Relaxed structures: C2/c Ta2O5(110) on R-3c Al2O3(01-12)

2 cells of Ta2O5(110) on 3 of Al2O3(01-12), with [1-10] along [20-2-1]; the film is strained by +2.1% and −2.7% in the plane and +0.4% along its normal. The learned potential PET-MAD placed the film on the substrate, for up to three pairs of terminations. DFT then relaxed up to 6 Å on each side of the interface, with the rest of the substrate held and the rest of the film rigid, and the same atoms of each slab alone.

The interface (60 Al, 170 O and 32 Ta atoms), relaxed in r2SCAN+rVV10:
262
Lattice="4.7491 5.1145 0 -9.4981 5.1145 0 0 0 50.4" pbc="T T F"
O -1.608 1.017 7.677
O -5.515 3.575 7.678
O -0.766 3.575 7.678
O -6.357 6.132 7.677
O -1.608 6.132 7.677
O -5.515 8.689 7.678
Al -0.135 0.123 8.085
Al -2.239 2.68 8.086
Al -4.884 5.237 8.085
Al -0.135 5.237 8.085
Al -6.988 7.795 8.086
Al -2.239 7.795 8.086
O 0.93 1.597 8.591
O -3.304 4.154 8.591
O 1.445 4.154 8.591
O -3.819 6.712 8.591
O 0.93 6.712 8.591
O -3.304 9.268 8.591
Al -4.731 3.032 9.367
Al 0.019 3.032 9.367
Al -7.141 5.589 9.366
Al -2.392 5.589 9.366
Al 2.357 5.589 9.366
Al -4.731 8.146 9.367
O -1.639 2.291 9.816
O -5.484 4.849 9.817
O -0.735 4.849 9.817
O 4.014 4.849 9.817
O -6.388 7.406 9.816
O -1.639 7.406 9.816
O -4.013 3.118 11.093
O 0.736 3.118 11.093
O -7.86 5.676 11.092
O -3.111 5.676 11.092
O 1.638 5.676 11.092
O -4.013 8.232 11.093
Al -2.373 2.348 11.479
Al -4.75 4.905 11.479
Al -0.001 4.905 11.479
Al -7.122 7.462 11.479
Al -2.373 7.463 11.479
Al -4.75 10.02 11.479
O -0.92 1.233 12.186
O -6.203 3.791 12.186
O -1.454 3.791 12.186
O 3.295 3.791 12.186
O -5.669 6.348 12.186
O -0.92 6.348 12.186
Al -4.749 2.676 12.894
Al 0 2.676 12.894
Al -7.124 5.233 12.894
Al -2.375 5.233 12.894
Al 2.375 5.233 12.894
Al -4.749 7.79 12.894
O -3.102 1.909 13.25
O 1.647 1.909 13.25
O -4.022 4.466 13.25
O 0.727 4.466 13.25
O -3.102 7.023 13.25
O -4.022 9.58 13.25
O -0.727 2.763 14.595
O -6.396 5.32 14.595
O -1.647 5.32 14.595
O 3.102 5.32 14.595
O -5.476 7.878 14.595
O -0.727 7.878 14.595
Al -2.374 1.996 14.95
Al -4.749 4.553 14.95
Al 0 4.553 14.95
Al -7.124 7.11 14.95
Al -2.374 7.11 14.95
Al -4.749 9.668 14.95
O -3.295 3.438 15.658
O 1.454 3.438 15.658
O -8.578 5.995 15.658
O -3.829 5.995 15.658
O 0.92 5.995 15.658
O -3.295 8.553 15.658
Al 0 2.323 16.366
Al -7.124 4.881 16.366
Al -2.374 4.881 16.366
Al 2.374 4.881 16.366
Al -4.749 7.438 16.366
Al 0 7.438 16.366
O -1.647 1.556 16.721
O -5.476 4.113 16.721
O -0.727 4.113 16.721
O -6.396 6.671 16.721
O -1.647 6.671 16.721
O -5.476 9.228 16.721
O -4.022 2.411 18.067
O 0.727 2.411 18.067
O -7.851 4.968 18.067
O -3.102 4.968 18.067
O 1.647 4.968 18.067
O -4.022 7.525 18.067
Al -2.375 1.643 18.422
Al -4.749 4.201 18.422
Al 0 4.201 18.422
Al -7.124 6.758 18.422
Al -2.374 6.758 18.422
Al -4.749 9.315 18.422
O -0.924 0.527 19.134
O -1.452 3.079 19.108
O -5.669 5.637 19.127
O -0.915 5.652 19.099
O -6.206 8.201 19.128
O -1.452 8.199 19.123
Al -7.121 4.522 19.839
Al -2.365 4.525 19.796
Al -4.751 7.088 19.833
Al -0.003 7.077 19.822
Al 0 1.971 19.86
Al 2.366 4.523 19.857
O -4.002 3.749 20.18
O 0.719 3.76 20.232
O -7.848 6.3 20.229
O -3.112 6.327 20.192
O 1.632 6.318 20.232
O -4.014 8.877 20.22
O -1.68 4.603 21.432
O -0.734 2.023 21.539
O -6.367 4.552 21.533
O 3.088 4.609 21.547
O -5.488 7.149 21.496
O -0.726 7.194 21.526
Al -4.681 3.855 21.846
Al -2.368 1.279 21.942
Al -0.109 3.87 21.946
Al -2.396 6.325 21.912
Al -7.12 6.392 21.944
Al -4.737 8.989 21.93
O -3.869 5.277 22.639
O 1.449 2.71 22.681
O -8.536 5.286 22.707
O 0.956 5.267 22.744
O -3.26 7.819 22.695
O -3.364 2.704 22.766
Al -0.13 6.683 23.202
Al -4.842 6.781 23.245
Al 2.435 4.08 23.321
Al -7.048 4.209 23.253
Al 0.014 1.764 23.371
Al -2.424 4.217 23.538
O -1.636 5.857 23.535
O -0.846 3.368 23.596
O -5.423 8.48 23.575
O -6.315 5.855 23.654
O 3.228 5.874 23.692
O -5.571 3.25 23.908
O -3.539 4.407 25.15
O 0.371 1.647 25.226
O 2.336 3.944 25.215
Ta 3.566 5.434 25.601
Ta -5.356 3.492 25.922
O -1.486 6.727 25.85
O -7.072 4.061 26.195
O -4.094 7.258 26.159
O -2.357 1.389 26.383
O 0.326 4.702 26.421
Ta -2.901 5.727 26.478
Ta 1.186 2.895 26.565
O -4.877 9.852 26.983
O -4.508 2.489 27.245
O -7.063 6.811 27.29
O -4.915 5.092 27.44
O -2.235 4.234 27.461
Ta -3.734 8.495 27.591
Ta 0.933 5.888 27.752
O -0.117 2.542 27.881
O 2.12 4.236 28.117
O -2.662 6.829 28.214
Ta -6.105 5.899 28.748
O -7.342 4.483 28.779
O -5.133 7.788 28.779
Ta -1.527 3.288 28.949
O -0.423 5.282 28.933
O -2.625 1.809 29.03
O -5.265 2.865 29.833
Ta 2.979 3.9 29.889
O 4.279 5.333 29.859
Ta -1.735 6.515 29.935
O -7.456 7.1 29.935
O -2.744 4.573 30.011
O -0.485 3.058 30.659
O -5.234 5.615 30.659
O 1.641 4.631 30.911
O -3.108 7.188 30.911
Ta 0.517 1.278 31.094
Ta -4.232 3.835 31.094
O -0.825 5.739 31.437
O -5.574 8.297 31.437
O -3.241 2.488 31.872
O -7.99 5.045 31.872
Ta 0.161 4.393 32.216
Ta -4.588 6.95 32.216
O -0.959 1.038 32.405
O -5.708 3.595 32.405
O 1.165 2.61 32.652
O -3.584 5.167 32.652
O -1.336 3.668 33.32
O -6.085 6.225 33.32
Ta -2.303 1.76 33.433
Ta -7.052 4.317 33.433
O 1.185 5.414 33.471
O -3.564 7.972 33.471
Ta 2.088 2.366 34.401
O 3.352 3.821 34.364
Ta -2.662 4.923 34.401
O -1.397 6.378 34.364
O -3.627 3.013 34.515
O -8.376 5.571 34.515
O -1.379 1.512 35.182
O -6.128 4.07 35.182
O 0.747 3.085 35.434
O -4.002 5.642 35.434
Ta 4.372 4.847 35.618
Ta -0.377 7.404 35.618
O -1.719 4.194 35.96
O -6.468 6.751 35.96
O 0.614 6.057 36.395
O -4.135 8.614 36.395
Ta -0.733 2.847 36.74
Ta -5.482 5.404 36.74
O 2.896 4.606 36.929
O -1.853 7.164 36.929
O 0.271 1.064 37.176
O -4.478 3.622 37.176
O -2.239 2.126 37.878
O -6.988 4.683 37.878
Ta 1.543 5.326 37.918
Ta -3.206 7.883 37.918
O 0.281 3.88 37.956
O -4.468 6.437 37.956
O -2.375 4.818 38.924
O -7.124 7.375 38.924
Ta -3.535 3.361 38.997
Ta -8.284 5.918 38.997
O 0.187 6.557 38.968
O -4.562 9.114 38.968
O 2.365 4.996 39.701
O -2.384 7.553 39.701
O -0.191 1.471 40.05
O -4.94 4.028 40.05
Ta -1.231 5.956 40.109
Ta -5.98 8.514 40.109
O -2.694 2.451 40.545
O -7.443 5.008 40.545
O -0.232 4.351 40.586
O -4.981 6.909 40.586
Ta -1.615 1.174 41.402
Ta -6.364 3.731 41.402
O 2.083 2.713 41.48
O -2.666 5.27 41.48
O 4.014 4.523 41.552
O -0.735 7.08 41.552
Ta 0.69 3.706 42.008
Ta -4.059 6.263 42.008
O 1.637 5.284 42.483
O -3.112 7.841 42.483
O -0.653 2.388 42.609
O -5.402 4.945 42.609

The strained slab of C2/c Ta2O5(110) alone (80 O and 32 Ta atoms), relaxed in r2SCAN+rVV10:
112
Lattice="4.7491 5.1145 0 -9.4981 5.1145 0 0 0 30.72" pbc="T T F"
O 0.449 1.829 6.667
O -4.3 4.387 6.667
O 2.896 4.026 6.79
O -1.853 6.583 6.79
Ta -0.89 0.488 7.249
Ta -5.639 3.046 7.249
O 0.536 4.817 7.713
O -4.213 7.375 7.713
O -2.271 1.483 7.801
O -7.019 4.04 7.801
Ta 1.404 3.038 7.865
Ta -3.345 5.596 7.865
O -2.274 4.324 8.746
O -7.024 6.882 8.746
O 0.019 7.527 8.685
O -4.73 10.085 8.684
O -0.021 2.764 9.226
O -4.77 5.321 9.226
Ta 1.033 5.929 9.171
Ta -3.716 8.486 9.171
O 2.175 4.335 9.577
O -2.574 6.892 9.577
Ta -1.423 3.422 10.292
O -0.389 5.337 10.312
Ta -6.172 5.98 10.292
O -5.138 7.894 10.312
O -2.58 1.956 10.355
O -7.329 4.513 10.355
O -0.482 0.351 11.306
O -5.231 2.909 11.306
Ta 3.009 4.016 11.353
O -2.714 4.659 11.401
Ta -1.74 6.573 11.353
O -7.463 7.217 11.401
O -0.472 3.155 12.099
O -5.221 5.712 12.099
O 1.654 4.727 12.351
O -3.095 7.284 12.351
Ta 0.53 1.374 12.535
Ta -4.219 3.932 12.535
O -0.812 5.836 12.877
O -5.561 8.393 12.877
O -3.228 2.584 13.312
O -7.977 5.142 13.312
Ta 0.175 4.489 13.657
Ta -4.574 7.047 13.657
O -0.945 1.134 13.846
O -5.695 3.691 13.846
O 1.178 2.707 14.093
O -3.571 5.264 14.093
O -1.323 3.764 14.761
O -6.072 6.322 14.761
Ta -2.29 1.856 14.873
Ta -7.039 4.414 14.873
O 1.198 5.511 14.912
O -3.551 8.068 14.912
Ta 2.101 2.462 15.842
O 3.365 3.917 15.804
Ta -2.648 5.019 15.842
O -1.384 6.474 15.804
O -3.614 3.11 15.956
O -8.363 5.667 15.956
O -1.366 1.609 16.623
O -6.115 4.166 16.623
O 0.76 3.181 16.875
O -3.989 5.738 16.875
Ta 4.386 4.943 17.059
Ta -0.364 7.5 17.059
O -1.706 4.29 17.401
O -6.455 6.847 17.401
O 0.628 6.153 17.836
O -4.121 8.71 17.836
Ta -0.719 2.943 18.181
Ta -5.468 5.501 18.181
O 2.91 4.703 18.37
O -1.839 7.26 18.37
O 0.284 1.161 18.617
O -4.465 3.718 18.617
O -2.226 2.222 19.319
O -6.975 4.779 19.319
O 0.295 3.976 19.397
Ta 1.556 5.422 19.359
O -4.454 6.533 19.397
Ta -3.193 7.979 19.359
Ta -3.522 3.457 20.438
O -2.362 4.915 20.365
Ta -8.271 6.015 20.438
O 0.2 6.653 20.409
O -7.111 7.472 20.365
O -4.549 9.21 20.409
O 2.378 5.092 21.141
O -2.371 7.65 21.141
O -0.177 1.567 21.49
O -4.926 4.124 21.49
Ta -1.217 6.053 21.55
Ta -5.966 8.61 21.55
O -2.681 2.547 21.985
O -0.219 4.448 22.027
O -7.43 5.105 21.985
O -4.968 7.005 22.027
Ta -1.602 1.27 22.842
Ta -6.351 3.827 22.842
O 2.096 2.81 22.921
O -2.653 5.367 22.921
O 4.028 4.619 22.992
O -0.721 7.177 22.992
Ta 0.703 3.803 23.449
Ta -4.046 6.36 23.449
O 1.651 5.38 23.924
O -3.098 7.938 23.924
O -0.639 2.485 24.05
O -5.389 5.042 24.05
